Relaxed structures from a DFT study of N on O's site next to Sr on Hf's site in HfZrO4 (Pc); polar orthorhombic phase, Hf and Zr in alternate (001) planes, at a 3-fold site of O

They can include metastable forms, forms that only their symmetry keeps from distorting, and reference structures, such as a clean host or a free molecule. Many lattices were held, and may come from another functional. Learned potentials proposed many of the starting structures, and made any amorphous part.

A supercell with the defect (15 Hf, 1 N, 63 O, 1 Sr and 16 Zr atoms, net moment 1 μB), relaxed in r2SCAN:
96
Lattice="10.5309 0 -0.0159 -0.0154 5.0511 10.1562 5.2654 -10.1022 -0.008" pbc="T T T"
Hf 5.446 -8.905 0.007
Hf 8.056 -6.225 0.013
Hf 10.697 -3.88 -0.005
Hf 2.804 -1.146 0.008
O 11.932 -5.271 1.242
O 6.659 -5.243 1.22
O 4.044 -4.851 1.223
O 6.735 -0.16 1.184
O 4.049 0.238 1.233
O 9.32 -4.888 1.253
O 1.427 -0.199 1.316
O 9.338 0.188 1.264
O 11.215 -7.954 1.773
O 8.556 -7.216 1.833
O 13.838 -7.226 1.778
O 5.949 -2.922 1.801
O 11.213 -2.894 1.799
O 3.372 -2.169 1.799
O 8.617 -2.184 1.756
O 5.935 -7.966 1.887
Zr 5.218 -1.132 2.306
Zr 12.993 -3.893 2.441
Zr 10.354 -6.274 2.525
Zr 7.74 -3.895 2.538
Zr 10.382 -1.18 2.53
Zr 7.756 1.195 2.531
Zr 5.093 -6.187 2.555
Zr 2.394 1.221 2.573
O 6.582 -5.345 3.739
O 3.727 -4.972 3.704
O 11.698 -5.294 3.797
O 9.135 -4.875 3.815
O 6.479 -0.168 3.756
O 3.953 -0.017 3.798
O 9.125 0.2 3.81
O 1.21 -0.208 3.897
O 7.277 -2.746 4.203
N 4.139 -1.334 4.206
O 9.734 -7.344 4.317
O 12.504 -2.985 4.297
O 9.875 -2.174 4.347
O 15.046 -7.228 4.356
O 1.908 2.141 4.415
O 7.148 2.171 4.377
Hf 10.672 -3.93 5.011
Sr 5.253 -3.625 5.045
Hf 8.093 -1.167 5.046
Hf 8.003 -6.185 5.068
Hf 13.3 -6.222 5.054
Hf 5.444 1.166 5.112
Hf 10.658 1.216 5.08
Hf 2.356 -1.385 5.441
O 11.854 -5.243 6.317
O 9.309 -4.835 6.323
O 6.647 -0.22 6.307
O 3.909 0.189 6.314
O 9.269 0.215 6.344
O 6.692 -5.246 6.39
O 14.417 -4.951 6.386
O 11.792 -0.071 6.451
O 11.421 -2.67 6.651
O 3.439 -2.284 6.898
O 8.645 -2.189 6.85
O 5.904 2.127 6.907
O 0.669 2.23 6.894
O 8.55 2.844 6.883
O 3.305 2.92 6.92
O 6.03 -2.801 7.189
Zr 10.332 -6.229 7.604
Zr 15.628 -6.181 7.569
Zr 12.991 -3.968 7.606
Zr 7.704 -3.868 7.627
Zr 5.084 -1.128 7.643
Zr 10.299 -1.141 7.636
Zr 7.724 1.182 7.604
Zr 2.448 1.251 7.645
O 6.48 -5.248 8.933
O 11.751 -5.235 8.853
O 9.132 -4.86 8.879
O 14.399 -4.833 8.91
O 6.495 -0.196 8.887
O 11.739 -0.177 8.911
O 3.843 0.213 8.888
O 9.104 0.196 8.895
O 12.41 -2.839 9.364
O 9.79 -2.186 9.41
O 7.161 2.192 9.435
O 9.816 2.857 9.405
O 4.545 -2.145 9.509
O 1.912 2.191 9.492
O 4.545 2.891 9.475
O 7.218 -2.913 9.584
Hf 10.7 -3.852 10.106
Hf 13.319 -1.175 10.132
Hf 5.426 1.162 10.129
Hf 8.123 3.845 10.134

A supercell with the defect (15 Hf, 1 N, 63 O, 1 Sr and 16 Zr atoms, net moment 1 μB), relaxed in HSE06:
96
Lattice="10.5309 0 -0.0159 -0.0154 5.0511 10.1562 5.2654 -10.1022 -0.008" pbc="T T T"
Hf 5.443 -8.904 0.017
Hf 8.054 -6.229 0.021
Hf 13.333 -6.233 -0.013
Hf 10.696 -3.877 0.004
Hf 2.805 -1.153 0.017
Hf 8.138 -1.217 -0.006
O 11.944 -5.255 1.25
O 6.671 -5.231 1.225
O 4.056 -4.862 1.234
O 6.744 -0.153 1.195
O 4.068 0.222 1.233
O 9.33 -4.901 1.261
O 1.439 -0.187 1.325
O 9.35 0.176 1.276
O 8.636 -2.203 1.745
O 11.227 -7.934 1.758
O 8.568 -7.232 1.82
O 13.85 -7.24 1.769
O 5.968 -2.899 1.776
O 11.23 -2.875 1.784
O 3.388 -2.185 1.785
O 5.946 -7.95 1.876
Zr 5.223 -1.127 2.318
Zr 10.353 -6.274 2.535
Zr 7.736 -3.894 2.546
Zr 12.991 -3.887 2.451
Zr 10.381 -1.181 2.541
Zr 7.75 1.199 2.542
Zr 5.089 -6.189 2.568
Zr 2.385 1.229 2.577
O 6.576 -5.337 3.74
O 3.717 -4.976 3.711
O 11.684 -5.282 3.8
O 9.122 -4.88 3.821
O 6.461 -0.145 3.757
O 3.941 -0.027 3.794
O 9.107 0.188 3.814
O 1.192 -0.196 3.902
O 7.253 -2.721 4.178
N 4.12 -1.325 4.198
O 9.728 -7.349 4.303
O 15.039 -7.238 4.341
O 12.485 -2.97 4.285
O 9.862 -2.186 4.333
O 12.404 -7.915 4.35
O 1.897 2.15 4.399
Hf 10.668 -3.927 5.02
Hf 7.999 -6.188 5.077
Hf 13.3 -6.225 5.064
Sr 5.257 -3.636 5.063
Hf 8.091 -1.174 5.056
Hf 5.444 1.178 5.123
Hf 10.655 1.22 5.092
Hf 2.354 -1.394 5.454
O 11.865 -5.229 6.324
O 9.317 -4.847 6.329
O 6.658 -0.199 6.311
O 3.926 0.179 6.327
O 6.704 -5.242 6.405
O 14.424 -4.968 6.404
O 9.279 0.203 6.351
O 11.803 -0.068 6.459
O 11.43 -2.659 6.645
O 8.661 -2.205 6.837
O 3.45 -2.303 6.881
O 0.683 2.24 6.883
O 5.923 2.152 6.891
O 8.566 2.821 6.864
O 3.318 2.901 6.904
O 6.054 -2.776 7.17
Zr 10.33 -6.228 7.611
Zr 15.629 -6.192 7.582
Zr 12.996 -3.972 7.619
Zr 7.702 -3.864 7.638
Zr 10.298 -1.139 7.639
Zr 7.721 1.184 7.611
Zr 5.082 -1.133 7.652
Zr 2.451 1.252 7.656
O 6.465 -5.235 8.94
O 11.734 -5.22 8.853
O 9.116 -4.873 8.881
O 14.385 -4.851 8.92
O 6.477 -0.182 8.888
O 11.723 -0.167 8.917
O 3.826 0.198 8.895
O 9.089 0.181 8.896
O 12.405 -2.832 9.352
O 9.78 -2.199 9.391
O 7.153 2.203 9.417
O 9.805 2.843 9.392
O 4.532 2.875 9.448
O 4.535 -2.16 9.49
O 1.902 2.203 9.473
O 7.206 -2.903 9.572
Hf 10.7 -3.846 10.111
Hf 5.423 1.167 10.137

A supercell with the defect (15 Hf, 1 N, 63 O, 1 Sr and 16 Zr atoms, net moment 1 μB), relaxed in PBEsol:
96
Lattice="10.5309 0 -0.0159 -0.0154 5.0511 10.1562 5.2654 -10.1022 -0.008" pbc="T T T"
Hf 5.445 -8.905 0.008
Hf 8.057 -6.226 0.012
Hf 10.699 -3.881 -0.005
Hf 2.805 -1.145 0.008
O 11.932 -5.272 1.249
O 6.659 -5.243 1.227
O 4.045 -4.852 1.23
O 6.737 -0.157 1.193
O 4.048 0.234 1.24
O 9.321 -4.89 1.26
O 1.427 -0.198 1.324
O 9.339 0.187 1.274
O 11.219 -7.951 1.772
O 8.56 -7.22 1.83
O 13.843 -7.231 1.774
O 5.959 -2.916 1.788
O 11.22 -2.889 1.796
O 3.379 -2.177 1.794
O 8.626 -2.19 1.753
O 5.938 -7.96 1.882
Zr 5.214 -1.134 2.311
Zr 12.991 -3.896 2.441
Zr 10.351 -6.275 2.524
Zr 7.738 -3.897 2.534
Zr 10.381 -1.179 2.531
Zr 7.753 1.193 2.53
Zr 5.089 -6.182 2.553
Zr 2.387 1.223 2.575
O 6.578 -5.341 3.743
O 3.727 -4.969 3.708
O 11.697 -5.297 3.799
O 9.132 -4.875 3.818
O 6.475 -0.168 3.762
O 3.951 -0.016 3.799
O 9.121 0.198 3.814
O 1.205 -0.205 3.9
O 7.271 -2.745 4.19
N 4.122 -1.33 4.198
O 9.733 -7.342 4.313
O 15.045 -7.226 4.347
O 12.499 -2.989 4.291
O 9.873 -2.174 4.343
O 1.906 2.142 4.408
O 7.149 2.17 4.37
Hf 10.671 -3.931 5.01
Hf 8.093 -1.169 5.046
Hf 8.001 -6.182 5.067
Hf 13.301 -6.223 5.053
Sr 5.257 -3.627 5.051
Hf 5.448 1.169 5.112
Hf 10.657 1.215 5.079
Hf 2.354 -1.395 5.45
O 11.852 -5.242 6.324
O 9.306 -4.836 6.329
O 6.652 -0.212 6.316
O 3.909 0.186 6.32
O 6.689 -5.242 6.398
O 14.416 -4.95 6.394
O 9.27 0.213 6.352
O 11.789 -0.07 6.458
O 11.427 -2.668 6.648
O 8.653 -2.196 6.847
O 3.446 -2.291 6.904
O 5.91 2.134 6.904
O 0.674 2.236 6.89
O 8.558 2.839 6.875
O 3.307 2.916 6.916
O 6.042 -2.785 7.178
Zr 10.326 -6.227 7.603
Zr 15.624 -6.181 7.571
Zr 12.985 -3.972 7.608
Zr 7.699 -3.868 7.628
Zr 5.081 -1.12 7.64
Zr 10.295 -1.14 7.635
Zr 7.724 1.181 7.603
Zr 2.443 1.25 7.645
O 6.477 -5.247 8.937
O 11.748 -5.237 8.858
O 9.129 -4.859 8.883
O 14.397 -4.834 8.915
O 6.493 -0.196 8.89
O 11.738 -0.178 8.914
O 3.84 0.214 8.891
O 9.102 0.195 8.898
O 12.409 -2.843 9.359
O 9.79 -2.186 9.405
O 7.163 2.19 9.427
O 9.817 2.857 9.398
O 4.546 -2.144 9.5
O 1.912 2.19 9.487
O 4.543 2.892 9.465
O 7.217 -2.916 9.577
Hf 10.701 -3.854 10.108
Hf 13.32 -1.176 10.13
Hf 5.427 1.164 10.126
Hf 8.124 3.843 10.137

A supercell with the defect (15 Hf, 1 N, 63 O, 1 Sr and 16 Zr atoms, net moment 1 μB), relaxed in RPBE:
96
Lattice="10.5309 0 -0.0159 -0.0154 5.0511 10.1562 5.2654 -10.1022 -0.008" pbc="T T T"
Hf 5.447 -8.906 -0.009
Hf 8.056 -6.224 0.004
Hf 10.698 -3.881 -0.014
O 6.645 -5.256 1.22
O 11.916 -5.286 1.239
O 9.305 -4.875 1.25
O 4.03 -4.841 1.218
O 6.722 -0.169 1.179
O 4.023 0.255 1.235
O 1.408 -0.213 1.304
O 9.322 0.202 1.256
O 11.202 -7.969 1.797
O 13.826 -7.218 1.797
O 5.93 -2.94 1.836
O 11.198 -2.908 1.823
O 3.356 -2.162 1.811
O 8.602 -2.17 1.776
O 5.922 -7.978 1.9
O 8.545 -7.206 1.853
Zr 5.204 -1.135 2.295
Zr 12.991 -3.898 2.433
Zr 10.35 -6.27 2.514
Zr 5.091 -6.182 2.544
Zr 7.737 -3.898 2.531
Zr 10.377 -1.176 2.517
Zr 7.752 1.189 2.518
Zr 2.386 1.214 2.558
O 6.581 -5.354 3.734
O 3.741 -4.96 3.695
O 6.49 -0.198 3.75
O 11.71 -5.311 3.787
O 9.143 -4.866 3.803
O 3.961 -0.008 3.793
O 9.136 0.212 3.796
O 1.227 -0.221 3.879
O 7.304 -2.787 4.234
N 4.146 -1.333 4.202
O 9.755 -7.322 4.337
O 12.532 -3.012 4.313
O 15.066 -7.207 4.371
O 9.899 -2.151 4.363
O 1.933 2.12 4.424
O 7.171 2.142 4.397
Hf 13.303 -6.22 5.042
Hf 10.674 -3.93 5.001
Sr 5.249 -3.603 5.023
Hf 8.092 -1.167 5.034
Hf 8.002 -6.183 5.058
Hf 5.447 1.163 5.106
Hf 10.661 1.213 5.065
Hf 2.36 -1.387 5.436
O 11.841 -5.261 6.313
O 9.298 -4.823 6.317
O 6.634 -0.238 6.307
O 3.891 0.197 6.307
O 9.255 0.229 6.338
O 6.673 -5.243 6.372
O 14.414 -4.93 6.367
O 11.776 -0.077 6.445
O 11.408 -2.688 6.672
O 3.43 -2.271 6.926
O 8.632 -2.18 6.869
O 5.888 2.109 6.931
O 0.66 2.224 6.907
O 3.291 2.936 6.948
O 8.536 2.866 6.911
O 6.009 -2.818 7.203
Zr 15.627 -6.171 7.55
Zr 10.332 -6.226 7.595
Zr 12.984 -3.975 7.594
Zr 7.698 -3.875 7.611
Zr 5.085 -1.122 7.636
Zr 10.292 -1.141 7.626
Zr 2.443 1.246 7.636
Zr 7.722 1.18 7.594
O 11.765 -5.254 8.845
O 6.492 -5.263 8.915
O 9.146 -4.841 8.866
O 14.412 -4.817 8.893
O 6.509 -0.21 8.88
O 11.752 -0.191 8.898
O 3.856 0.231 8.877
O 9.114 0.212 8.886
O 12.426 -2.862 9.378
O 9.81 -2.163 9.426
O 9.839 2.88 9.418
O 4.565 -2.121 9.527
O 1.933 2.168 9.509
O 7.18 2.169 9.453
O 4.571 2.92 9.5
O 7.239 -2.935 9.592
Hf 10.7 -3.855 10.101
Hf 13.318 -1.174 10.123
Hf 5.427 1.162 10.123
Hf 8.125 3.848 10.12
Hf 2.788 3.908 10.151

A supercell with the defect (23 Hf, 1 N, 95 O, 1 Sr and 24 Zr atoms, net moment 1 μB), relaxed in r2SCAN:
144
Lattice="-5.2731 -10.1022 5.0861 -5.25 5.0511 -10.1482 5.2808 -5.0511 -10.1641" pbc="T T T"
Zr -0.149 -1.148 -17.776
O -1.379 -4.856 -16.504
O -1.379 0.198 -16.488
O -0.68 -2.158 -15.907
Hf -2.434 -6.238 -15.243
Hf 0.196 -3.889 -15.248
Hf -2.441 -1.165 -15.23
O -3.843 -5.274 -14
O -1.19 -4.876 -14.011
O -1.204 0.242 -13.988
O -3.822 -0.203 -13.915
O -1.91 -7.246 -13.468
O -4.559 -7.951 -13.402
O -4.565 -2.888 -13.428
O 0.699 -2.913 -13.425
O -1.876 -2.177 -13.432
Zr -0.036 -1.132 -12.916
Zr -2.786 -3.902 -12.775
Zr -2.761 -8.915 -12.709
Zr -5.427 -6.25 -12.72
Zr -0.124 -6.207 -12.663
Zr 2.498 -3.877 -12.689
Zr -2.846 1.207 -12.674
O 1.353 -5.331 -11.483
O -1.519 -4.978 -11.523
O -4.009 -10.289 -11.434
O -1.363 -9.905 -11.432
O -4.076 -5.271 -11.435
O 3.921 -4.819 -11.417
O -1.307 -0.022 -11.409
O -4.047 -0.203 -11.331
O 2.017 -2.726 -11.025
N -1.102 -1.341 -11.012
O -3.339 -7.92 -10.885
O -5.98 -7.225 -10.86
O -3.293 -2.964 -10.931
O -5.956 -2.204 -10.869
O -0.705 -7.242 -10.846
O -3.344 2.164 -10.848
Hf -2.396 -11.27 -10.18
Hf -5.072 -8.903 -10.201
Hf 0.196 -8.922 -10.151
Hf -2.463 -6.231 -10.16
Hf 2.776 -6.169 -10.157
Hf -5.102 -3.938 -10.204
Sr 0.012 -3.637 -10.175
Hf -5.128 1.226 -10.138
Hf -2.883 -1.387 -9.781
O -3.795 -10.266 -8.948
O -1.192 -9.919 -8.903
O -3.914 -5.238 -8.892
O -6.461 -4.845 -8.873
O 4.059 -4.849 -8.91
O -6.51 0.205 -8.883
O -1.312 0.185 -8.892
O 1.441 -5.271 -8.821
O -1.354 -4.959 -8.809
O -3.975 -0.059 -8.773
O -4.361 -2.668 -8.573
O -1.897 -12.276 -8.392
O -4.573 -7.946 -8.356
O 0.68 -7.955 -8.316
O -1.941 -7.265 -8.339
O -7.225 -7.2 -8.288
O 3.332 -7.213 -8.322
O -1.822 -2.283 -8.309
O -7.158 -2.191 -8.343
O -4.564 2.239 -8.344
O 0.756 -2.819 -8.014
Zr -0.14 -11.287 -7.626
Zr -2.769 -8.914 -7.608
Zr 2.465 -8.901 -7.635
Zr -5.432 -6.272 -7.61
Zr -0.146 -6.21 -7.634
Zr -2.787 -3.976 -7.589
Zr -8.042 -3.886 -7.594
Zr 2.458 -3.87 -7.6
Zr -5.471 -1.144 -7.585
Zr -0.16 -1.136 -7.553
Zr -2.78 1.247 -7.582
O -4.048 -10.258 -6.368
O 1.25 -10.288 -6.356
O -1.383 -9.9 -6.349
O -9.28 -5.259 -6.323
O -4.038 -5.26 -6.327
O 1.228 -5.257 -6.29
O -6.65 -4.898 -6.319
O -1.386 -4.849 -6.294
O -4.031 -0.197 -6.318
O -1.41 0.207 -6.31
O -0.649 -12.248 -5.765
O 1.931 -7.921 -5.77
O -6.027 -7.352 -5.817
O -0.719 -7.24 -5.78
O -8.595 -2.879 -5.786
O -3.357 -2.863 -5.81
O -5.981 -2.22 -5.83
O -3.345 2.202 -5.774
O -3.353 -7.91 -5.749
O -0.703 -2.147 -5.692
O 1.968 -2.912 -5.639
Hf 0.184 -13.978 -5.083
Hf -2.423 -11.262 -5.094
Hf 0.183 -8.929 -5.103
Hf -7.723 -6.226 -5.067
Hf 0.183 -3.868 -5.07
Hf -2.47 -1.171 -5.06
Hf -5.055 -8.94 -5.012
Hf -2.427 -6.232 -5.047
Hf -5.074 -3.875 -5.049
O -3.856 -10.309 -3.809
O -1.209 -9.878 -3.811
O -9.093 -5.222 -3.822
O -3.83 -5.238 -3.805
O -6.458 -4.88 -3.82
O -1.196 -4.859 -3.791
O -3.853 -0.176 -3.834
O -1.208 0.189 -3.807
O -1.936 -12.27 -3.285
O -4.579 -7.955 -3.24
O -7.2 -7.188 -3.246
O -1.951 -7.205 -3.232
O -4.574 -2.889 -3.247
O 0.681 -2.916 -3.194
O -1.956 -2.156 -3.237
Zr -2.777 -8.923 -2.526
Zr -5.401 -6.214 -2.532
Zr -0.145 -6.233 -2.526
Zr -2.785 -3.856 -2.508
Zr -0.178 -1.16 -2.529
O -1.422 -9.919 -1.258
O -4.029 -5.247 -1.252
O -4.026 -10.285 -1.228
O -1.405 -4.864 -1.246
O -3.347 -7.916 -0.697
O -5.971 -7.249 -0.731
O -3.334 -2.893 -0.653
O -0.744 -2.156 -0.711
Hf -2.469 -11.284 0.02
Hf -5.089 -8.925 0.027
Hf -2.458 -6.224 -0.002
O -3.854 -10.304 1.282
O -3.852 -5.264 1.263
O -4.559 -7.947 1.828
